Relaxed structures: Pm-3m BaZrO3(100) on Fm-3m GeTe(100)

5 cells of BaZrO3(100) on 5 of GeTe(100), with [01-2] along [01-3]; the film is strained by +0.2% and +0.2% in the plane and +0.1% along its normal. The learned potential PET-MAD placed the film on the substrate, for up to three pairs of terminations. DFT then relaxed up to 6 Å on each side of the interface, with the rest of the substrate held and the rest of the film rigid, and the same atoms of each slab alone.

The interface (25 Ba, 40 Ge, 75 O, 40 Te and 25 Zr atoms), relaxed in r2SCAN+rVV10:
205
Lattice="4.2036 8.4071 0 -8.4071 4.2036 0 0 0 56" pbc="T T F"
Te -4.203 4.084 6.692
Te 0.001 4.084 6.692
Te -4.203 8.287 6.692
Te 0.001 8.288 6.692
Te -4.203 12.491 6.692
Ge -2.101 2.268 6.864
Ge -6.304 6.472 6.864
Ge -2.101 6.472 6.864
Ge 2.103 6.472 6.864
Ge -2.101 10.676 6.864
Ge -0.004 0.092 9.526
Ge -4.208 4.295 9.526
Ge -0.004 4.295 9.526
Ge -4.208 8.499 9.526
Ge -0.004 8.499 9.526
Te -2.101 2.001 9.646
Te -6.305 6.205 9.646
Te -2.101 6.205 9.646
Te 2.102 6.205 9.646
Te -2.101 10.408 9.646
Te 0 0 12.668
Ge -2.102 2.102 12.668
Te -4.204 4.204 12.668
Te 0 4.204 12.668
Ge -6.305 6.305 12.668
Ge -2.102 6.305 12.668
Ge 2.102 6.305 12.668
Te -4.204 8.407 12.668
Te 0 8.407 12.668
Ge -2.102 10.509 12.668
Ge 0 0 15.641
Te -2.102 2.102 15.641
Ge -4.204 4.204 15.641
Ge 0 4.204 15.641
Te -6.305 6.305 15.641
Te -2.102 6.305 15.641
Te 2.102 6.305 15.641
Ge -4.204 8.407 15.641
Ge 0 8.407 15.641
Te -2.102 10.509 15.641
Te 0 0 18.613
Ge -2.102 2.102 18.613
Te -4.204 4.204 18.613
Te 0 4.204 18.613
Ge -6.305 6.305 18.613
Ge -2.102 6.305 18.613
Ge 2.102 6.305 18.613
Te -4.204 8.407 18.613
Te 0 8.407 18.613
Ge -2.102 10.509 18.613
Ge 0 0 21.585
Te -2.102 2.102 21.585
Ge -4.204 4.204 21.585
Ge 0 4.204 21.585
Te -6.305 6.305 21.585
Te -2.102 6.305 21.585
Te 2.102 6.305 21.585
Ge -4.204 8.407 21.585
Ge 0 8.407 21.585
Te -2.102 10.509 21.585
Te 0.033 8.402 24.504
Ge -2.219 2.021 24.562
Te -8.351 4.202 24.62
Te -4.149 4.204 24.606
Ge -2.162 6.363 24.624
Te -4.155 8.419 24.619
Te 0.051 4.211 24.747
Ge -6.37 6.268 24.717
Ge 1.996 6.343 24.715
Ge -2.124 10.448 24.754
Ge -4.268 4.115 27.386
Ge -4.366 8.411 27.407
Ge 4.122 8.4 27.401
Te -2.08 2.076 27.477
Ge -0.255 4.219 27.494
Te -2.07 6.294 27.517
Te -2.061 10.511 27.547
Te -6.224 6.27 27.558
Te 2.174 6.321 27.554
Ge -0.127 8.417 28.073
O -0.23 8.517 29.918
Zr -2.673 1.506 30.535
Zr -2.032 7.227 30.534
O -4.052 3.088 30.574
O -6.998 3.541 30.616
Zr 0.634 3.972 30.599
Zr -5.343 4.772 30.575
O -0.662 5.627 30.645
O 2.683 8.158 30.609
O -3.178 8.98 30.574
Zr -4.458 10.676 30.552
O -1.084 2.691 30.709
O 2.289 5.184 30.676
O -3.633 6.042 30.691
O -6.565 6.468 30.761
Ba 0.183 0.995 32.536
Ba -2.355 4.367 32.54
Ba 1.024 6.879 32.515
O -1.793 7.417 32.526
Ba -4.888 7.74 32.539
O 1.266 9.736 32.525
Ba -1.535 10.268 32.506
O 0.58 3.989 32.594
O -5.296 4.719 32.574
O -4.438 10.67 32.555
O -1.104 2.673 34.628
O -3.607 6.054 34.621
Zr -2.789 1.415 34.668
O -4.025 3.106 34.684
O -6.971 3.516 34.675
Zr 0.583 3.947 34.675
Zr -5.294 4.783 34.671
O 2.263 5.216 34.67
O -0.687 5.624 34.68
O -6.556 6.466 34.67
Zr -1.923 7.318 34.668
O 2.691 8.151 34.659
O -0.253 8.567 34.732
O -3.199 8.987 34.669
Zr -4.456 10.671 34.672
Ba 0.167 1.002 36.749
O -2.776 1.423 36.749
O 0.587 3.945 36.749
Ba -2.355 4.365 36.749
O -5.298 4.786 36.749
Ba 1.008 6.888 36.749
O -1.935 7.308 36.749
Ba -4.877 7.728 36.749
Ba -1.515 10.25 36.749
O -4.457 10.671 36.749
Zr -2.776 1.423 38.849
O -1.094 2.684 38.849
O -4.037 3.104 38.849
O -6.979 3.525 38.849
Zr 0.587 3.945 38.849
Zr -5.298 4.786 38.849
O 2.269 5.206 38.849
O -0.674 5.626 38.849
O -3.616 6.047 38.849
O -6.559 6.467 38.849
Zr -1.935 7.308 38.849
O 2.689 8.149 38.849
O -0.254 8.569 38.849
O -3.196 8.989 38.849
Zr -4.457 10.671 38.849
Ba 0.167 1.002 40.948
O -2.776 1.423 40.948
O 0.587 3.945 40.948
Ba -2.355 4.365 40.948
O -5.298 4.786 40.948
Ba 1.008 6.888 40.948
O -1.935 7.308 40.948
Ba -4.877 7.728 40.948
Ba -1.515 10.25 40.948
O -4.457 10.671 40.948
Zr -2.776 1.423 43.048
O -1.094 2.684 43.048
O -4.037 3.104 43.048
O -6.979 3.525 43.048
Zr 0.587 3.945 43.048
Zr -5.298 4.786 43.048
O 2.269 5.206 43.048
O -0.674 5.626 43.048
O -3.616 6.047 43.048
O -6.559 6.467 43.048
Zr -1.935 7.308 43.048
O 2.689 8.149 43.048
O -0.254 8.569 43.048
O -3.196 8.989 43.048
Zr -4.457 10.671 43.048
Ba 0.17 1.004 45.111
O -2.776 1.42 45.135
O 0.587 3.942 45.135
Ba -2.352 4.366 45.111
O -5.298 4.782 45.135
Ba 1.011 6.889 45.111
O -1.935 7.305 45.135
Ba -4.874 7.729 45.111
Ba -1.511 10.251 45.111
O -4.457 10.668 45.135
Zr -2.774 1.423 47.285
O -1.094 2.681 47.258
O -4.041 3.099 47.257
O -6.979 3.522 47.258
Zr 0.589 3.946 47.285
Zr -5.296 4.786 47.285
O 2.268 5.203 47.258
O -0.678 5.622 47.257
O -3.616 6.044 47.258
O -6.563 6.462 47.257
Zr -1.933 7.308 47.285
O 2.685 8.144 47.257
O -0.254 8.566 47.258
O -3.2 8.985 47.257
Zr -4.455 10.671 47.285
Ba 0.176 1.009 49.169
Ba -2.346 4.372 49.169
Ba 1.016 6.894 49.169
Ba -4.869 7.734 49.169
Ba -1.506 10.257 49.169
O -2.782 1.412 49.324
O 0.581 3.934 49.324
O -5.304 4.775 49.324
O -1.942 7.297 49.324
O -4.464 10.66 49.324

The strained slab of Pm-3m BaZrO3(100) alone (25 Ba, 75 O and 25 Zr atoms), relaxed in r2SCAN+rVV10:
125
Lattice="4.2036 8.4071 0 -8.4071 4.2036 0 0 0 32" pbc="T T F"
Zr -2.776 1.425 6.644
O -1.088 2.68 6.616
O -4.033 3.1 6.617
O -6.974 3.52 6.612
Zr 0.589 3.947 6.643
Zr -5.298 4.788 6.643
O 2.275 5.202 6.612
O -0.67 5.622 6.617
O -3.612 6.042 6.618
O -6.555 6.463 6.617
Zr -1.933 7.31 6.644
O 2.693 8.145 6.621
O -0.249 8.565 6.616
O -3.192 8.984 6.619
Zr -4.456 10.673 6.643
Ba 0.169 1.008 8.546
Ba -2.352 4.37 8.546
Ba 1.011 6.893 8.546
Ba -4.873 7.732 8.546
Ba -1.511 10.254 8.548
O -2.772 1.422 8.623
O 0.595 3.944 8.622
O -5.297 4.78 8.622
O -1.929 7.304 8.623
O -4.452 10.666 8.623
Zr -2.776 1.424 10.741
O -1.09 2.68 10.73
O -4.038 3.102 10.734
O -6.976 3.521 10.734
Zr 0.587 3.946 10.741
Zr -5.299 4.787 10.741
O 2.271 5.204 10.734
O -0.676 5.622 10.734
O -3.614 6.044 10.73
O -6.56 6.464 10.734
Zr -1.936 7.309 10.741
O 2.688 8.146 10.733
O -0.25 8.566 10.729
O -3.197 8.986 10.733
Zr -4.457 10.672 10.741
Ba 0.169 1.004 12.813
O -2.773 1.424 12.813
O 0.59 3.946 12.813
Ba -2.353 4.367 12.813
O -5.295 4.787 12.813
Ba 1.01 6.889 12.813
O -1.932 7.309 12.813
Ba -4.875 7.729 12.813
Ba -1.512 10.252 12.813
O -4.455 10.672 12.813
Zr -2.773 1.424 14.913
O -1.092 2.685 14.913
O -4.034 3.106 14.913
O -6.977 3.526 14.913
Zr 0.59 3.946 14.913
Zr -5.295 4.787 14.913
O 2.271 5.207 14.913
O -0.671 5.628 14.913
O -3.614 6.048 14.913
O -6.556 6.468 14.913
Zr -1.932 7.309 14.913
O 2.691 8.15 14.913
O -0.251 8.57 14.913
O -3.193 8.99 14.913
Zr -4.455 10.672 14.913
Ba 0.169 1.004 17.013
O -2.773 1.424 17.013
O 0.59 3.946 17.013
Ba -2.353 4.367 17.013
O -5.295 4.787 17.013
Ba 1.01 6.889 17.013
O -1.932 7.309 17.013
Ba -4.875 7.729 17.013
Ba -1.512 10.252 17.013
O -4.455 10.672 17.013
Zr -2.773 1.424 19.113
O -1.092 2.685 19.113
O -4.034 3.106 19.113
O -6.977 3.526 19.113
Zr 0.59 3.946 19.113
Zr -5.295 4.787 19.113
O 2.271 5.207 19.113
O -0.671 5.628 19.113
O -3.614 6.048 19.113
O -6.556 6.468 19.113
Zr -1.932 7.309 19.113
O 2.691 8.15 19.113
O -0.251 8.57 19.113
O -3.193 8.99 19.113
Zr -4.455 10.672 19.113
Ba 0.173 1.005 21.175
O -2.773 1.421 21.199
O 0.59 3.943 21.199
Ba -2.349 4.368 21.175
O -5.295 4.784 21.199
Ba 1.014 6.89 21.175
O -1.933 7.306 21.199
Ba -4.871 7.731 21.175
Ba -1.508 10.253 21.175
O -4.455 10.669 21.199
Zr -2.771 1.425 23.349
O -1.092 2.682 23.323
O -4.039 3.101 23.322
O -6.977 3.523 23.323
Zr 0.592 3.947 23.349
Zr -5.293 4.787 23.349
O 2.271 5.204 23.323
O -0.676 5.623 23.322
O -3.614 6.045 23.323
O -6.561 6.464 23.322
Zr -1.931 7.31 23.349
O 2.687 8.145 23.322
O -0.251 8.567 23.323
O -3.198 8.986 23.322
Zr -4.453 10.672 23.349
Ba 0.178 1.01 25.234
Ba -2.344 4.373 25.234
Ba 1.019 6.895 25.234
Ba -4.866 7.736 25.234
Ba -1.503 10.258 25.234
O -2.78 1.413 25.388
O 0.583 3.936 25.388
O -5.302 4.776 25.388
O -1.939 7.298 25.388
O -4.461 10.661 25.388

The interface (25 Ba, 40 Ge, 75 O, 40 Te and 25 Zr atoms), relaxed in r2SCAN+rVV10:
205
Lattice="4.2036 8.4071 0 -8.4071 4.2036 0 0 0 56" pbc="T T F"
Te -4.203 4.084 6.627
Te 0.001 4.084 6.627
Te -4.203 8.287 6.627
Te 0.001 8.288 6.627
Te -4.203 12.491 6.627
Ge -2.101 2.268 6.799
Ge -6.304 6.472 6.799
Ge -2.101 6.472 6.799
Ge 2.103 6.472 6.799
Ge -2.101 10.676 6.799
Ge -0.004 0.092 9.461
Ge -4.208 4.295 9.461
Ge -0.004 4.295 9.461
Ge -4.208 8.499 9.461
Ge -0.004 8.499 9.461
Te -2.101 2.001 9.581
Te -6.305 6.205 9.581
Te -2.101 6.205 9.581
Te 2.102 6.205 9.581
Te -2.101 10.408 9.581
Te 0 0 12.604
Ge -2.102 2.102 12.604
Te -4.204 4.204 12.604
Te 0 4.204 12.604
Ge -6.305 6.305 12.604
Ge -2.102 6.305 12.604
Ge 2.102 6.305 12.604
Te -4.204 8.407 12.604
Te 0 8.407 12.604
Ge -2.102 10.509 12.604
Ge 0 0 15.576
Te -2.102 2.102 15.576
Ge -4.204 4.204 15.576
Ge 0 4.204 15.576
Te -6.305 6.305 15.576
Te -2.102 6.305 15.576
Te 2.102 6.305 15.576
Ge -4.204 8.407 15.576
Ge 0 8.407 15.576
Te -2.102 10.509 15.576
Te 0 0 18.548
Ge -2.102 2.102 18.548
Te -4.204 4.204 18.548
Te 0 4.204 18.548
Ge -6.305 6.305 18.548
Ge -2.102 6.305 18.548
Ge 2.102 6.305 18.548
Te -4.204 8.407 18.548
Te 0 8.407 18.548
Ge -2.102 10.509 18.548
Ge 0 0 21.521
Te -2.102 2.102 21.521
Ge -4.204 4.204 21.521
Ge 0 4.204 21.521
Te -6.305 6.305 21.521
Te -2.102 6.305 21.521
Te 2.102 6.305 21.521
Ge -4.204 8.407 21.521
Ge 0 8.407 21.521
Te -2.102 10.509 21.521
Te -4.199 4.193 24.484
Ge 2.107 6.186 24.508
Te 0.003 0.018 24.57
Te 0.002 4.191 24.574
Te -4.186 8.417 24.554
Te -0.017 8.421 24.582
Ge -2.182 2.054 24.672
Ge -6.246 6.15 24.684
Ge -2.154 6.137 24.66
Ge -2.055 10.488 24.704
Ge 0.071 3.97 27.333
Ge -0.059 8.166 27.322
Ge 4.05 8.31 27.314
Ge -4.142 8.366 27.312
Te 2.088 6.301 27.367
Te -2.092 2.073 27.531
Te -6.278 6.296 27.516
Te -2.11 6.289 27.497
Te -2.141 10.509 27.563
Ge -4.27 4.04 28.436
O -4.284 3.979 30.24
O 1.484 3.31 30.7
Ba -1.254 3.651 30.722
Ba -7.395 4.395 30.688
O -0.793 6.57 30.703
Ba -3.948 7.067 30.709
O 2.469 8.87 30.698
Ba -0.483 9.338 30.694
O -3.652 9.781 30.696
Ba 1.983 6.089 30.792
O -5.576 5.642 32.547
O -1.768 11.15 32.535
O -3.067 2.345 32.563
O -2.674 5.253 32.57
O -0.118 1.892 32.727
Zr 1.568 3.151 32.696
Zr -4.322 3.994 32.73
Zr -0.96 6.519 32.698
O -2.214 8.202 32.727
Zr 2.401 9.043 32.689
Zr -3.474 9.888 32.685
O 0.281 4.823 32.846
O 0.713 7.799 32.84
O -5.149 8.592 32.84
O -4.716 11.573 32.829
Ba -1.332 3.566 34.847
O -4.33 3.991 34.751
Ba -7.312 4.422 34.846
Ba 1.987 6.099 34.829
O -1.027 6.511 34.847
Ba -3.892 6.986 34.845
O -6.835 7.282 34.845
O 2.399 9.103 34.845
Ba -0.544 9.414 34.847
O -3.41 9.888 34.842
O -0.118 1.893 36.917
O -3.06 2.313 36.917
Zr 1.564 3.154 36.917
Zr -4.321 3.995 36.917
O 0.303 4.835 36.917
O -2.64 5.256 36.917
O -5.582 5.676 36.917
Zr -0.959 6.517 36.917
O 3.665 7.358 36.917
O 0.723 7.778 36.917
O -2.22 8.198 36.917
O -5.162 8.619 36.917
Zr 2.404 9.039 36.917
Zr -3.481 9.88 36.917
O -1.799 11.141 36.917
O 1.564 3.154 39.017
Ba -1.379 3.574 39.017
O -4.321 3.995 39.017
Ba -7.264 4.415 39.017
Ba 1.984 6.096 39.017
O -0.959 6.517 39.017
Ba -3.901 6.937 39.017
O 2.404 9.039 39.017
Ba -0.538 9.459 39.017
O -3.481 9.88 39.017
O -0.118 1.893 41.117
O -3.06 2.313 41.117
Zr 1.564 3.154 41.117
Zr -4.321 3.995 41.117
O 0.303 4.835 41.117
O -2.64 5.256 41.117
O -5.582 5.676 41.117
Zr -0.959 6.517 41.117
O 3.665 7.358 41.117
O 0.723 7.778 41.117
O -2.22 8.198 41.117
O -5.162 8.619 41.117
Zr 2.404 9.039 41.117
Zr -3.481 9.88 41.117
O -1.799 11.141 41.117
O 1.564 3.154 43.217
Ba -1.379 3.574 43.217
O -4.321 3.995 43.217
Ba -7.264 4.415 43.217
Ba 1.984 6.096 43.217
O -0.959 6.517 43.217
Ba -3.901 6.937 43.217
O 2.404 9.039 43.217
Ba -0.538 9.459 43.217
O -3.481 9.88 43.217
O -0.117 1.89 45.299
O -3.062 2.311 45.296
Zr 1.56 3.152 45.289
Zr -4.325 3.993 45.289
O 0.301 4.833 45.296
O -2.639 5.253 45.299
O -5.584 5.674 45.296
Zr -0.962 6.515 45.289
O 3.664 7.356 45.296
O 0.724 7.775 45.299
O -2.221 8.196 45.296
O -5.161 8.616 45.299
Zr 2.4 9.037 45.289
Zr -3.485 9.878 45.289
O -1.799 11.138 45.299
O 1.567 3.151 47.408
O -4.318 3.992 47.408
O -0.955 6.514 47.408
O 2.408 9.036 47.408
O -3.477 9.877 47.408
Ba -1.381 3.574 47.485
Ba -7.266 4.414 47.485
Ba 1.982 6.096 47.485
Ba -3.903 6.937 47.485
Ba -0.54 9.459 47.485
O -0.114 1.889 49.416
O -3.057 2.311 49.413
Zr 1.559 3.151 49.388
Zr -4.326 3.992 49.388
O 0.306 4.833 49.413
O -2.636 5.252 49.416
O -5.58 5.673 49.413
Zr -0.963 6.514 49.388
O 3.668 7.355 49.413
O 0.727 7.774 49.416
O -2.217 8.195 49.413
O -5.158 8.615 49.416
Zr 2.4 9.036 49.388
Zr -3.485 9.877 49.388
O -1.795 11.137 49.416

The strained slab of Pm-3m BaZrO3(100) alone (25 Ba, 75 O and 25 Zr atoms), relaxed in r2SCAN+rVV10:
125
Lattice="4.2036 8.4071 0 -8.4071 4.2036 0 0 0 32" pbc="T T F"
O 1.566 3.145 6.619
O -4.325 4.015 6.619
O -0.97 6.531 6.618
O 2.403 9.044 6.617
O -3.494 9.88 6.618
Ba -1.391 3.59 6.77
Ba -7.269 4.44 6.769
Ba 1.984 6.112 6.77
Ba -3.913 6.949 6.769
Ba -0.551 9.468 6.77
O -0.125 1.904 8.688
O -3.067 2.324 8.682
Zr 1.557 3.166 8.657
Zr -4.328 4.006 8.656
O 0.297 4.846 8.678
O -2.645 5.265 8.689
O -5.589 5.686 8.696
Zr -0.966 6.529 8.655
O 3.658 7.368 8.689
O 0.716 7.789 8.686
O -2.225 8.21 8.69
O -5.171 8.63 8.69
Zr 2.397 9.05 8.655
Zr -3.488 9.892 8.655
O -1.805 11.151 8.681
O 1.555 3.166 10.801
Ba -1.387 3.584 10.832
O -4.327 4.002 10.8
Ba -7.271 4.426 10.831
Ba 1.977 6.107 10.831
O -0.962 6.527 10.8
Ba -3.909 6.947 10.83
O 2.397 9.051 10.8
Ba -0.546 9.469 10.831
O -3.486 9.891 10.8
O -0.125 1.905 12.889
O -3.067 2.325 12.889
Zr 1.557 3.166 12.889
Zr -4.328 4.006 12.889
O 0.296 4.847 12.889
O -2.647 5.267 12.889
O -5.589 5.688 12.889
Zr -0.965 6.528 12.889
O 3.659 7.369 12.889
O 0.716 7.79 12.889
O -2.226 8.21 12.889
O -5.169 8.63 12.889
Zr 2.398 9.05 12.889
Zr -3.487 9.891 12.889
O -1.806 11.152 12.889
O 1.557 3.166 14.989
Ba -1.385 3.586 14.989
O -4.328 4.006 14.989
Ba -7.271 4.427 14.989
Ba 1.977 6.108 14.989
O -0.965 6.528 14.989
Ba -3.908 6.949 14.989
O 2.398 9.05 14.989
Ba -0.545 9.471 14.989
O -3.487 9.891 14.989
O -0.125 1.905 17.088
O -3.067 2.325 17.088
Zr 1.557 3.166 17.088
Zr -4.328 4.006 17.088
O 0.296 4.847 17.088
O -2.647 5.267 17.088
O -5.589 5.688 17.088
Zr -0.965 6.528 17.088
O 3.659 7.369 17.088
O 0.716 7.79 17.088
O -2.226 8.21 17.088
O -5.169 8.63 17.088
Zr 2.398 9.05 17.088
Zr -3.487 9.891 17.088
O -1.806 11.152 17.088
O 1.557 3.166 19.188
Ba -1.385 3.586 19.188
O -4.328 4.006 19.188
Ba -7.271 4.427 19.188
Ba 1.977 6.108 19.188
O -0.965 6.528 19.188
Ba -3.908 6.949 19.188
O 2.398 9.05 19.188
Ba -0.545 9.471 19.188
O -3.487 9.891 19.188
O -0.124 1.902 21.271
O -3.068 2.323 21.268
Zr 1.553 3.164 21.261
Zr -4.332 4.005 21.261
O 0.294 4.845 21.268
O -2.646 5.265 21.271
O -5.591 5.686 21.268
Zr -0.969 6.527 21.261
O 3.657 7.367 21.268
O 0.717 7.787 21.271
O -2.228 8.208 21.268
O -5.168 8.628 21.271
Zr 2.394 9.049 21.261
Zr -3.491 9.89 21.261
O -1.805 11.15 21.271
O 1.56 3.163 23.38
O -4.325 4.004 23.38
O -0.962 6.526 23.38
O 2.401 9.048 23.38
O -3.484 9.889 23.38
Ba -1.387 3.585 23.457
Ba -7.272 4.426 23.457
Ba 1.975 6.107 23.457
Ba -3.909 6.948 23.457
Ba -0.547 9.47 23.457
O -0.12 1.901 25.388
O -3.064 2.322 25.384
Zr 1.552 3.163 25.36
Zr -4.333 4.003 25.36
O 0.299 4.844 25.384
O -2.643 5.263 25.388
O -5.586 5.685 25.384
Zr -0.97 6.525 25.36
O 3.662 7.366 25.384
O 0.72 7.786 25.388
O -2.223 8.207 25.384
O -5.165 8.626 25.388
Zr 2.393 9.047 25.36
Zr -3.492 9.888 25.36
O -1.802 11.148 25.388
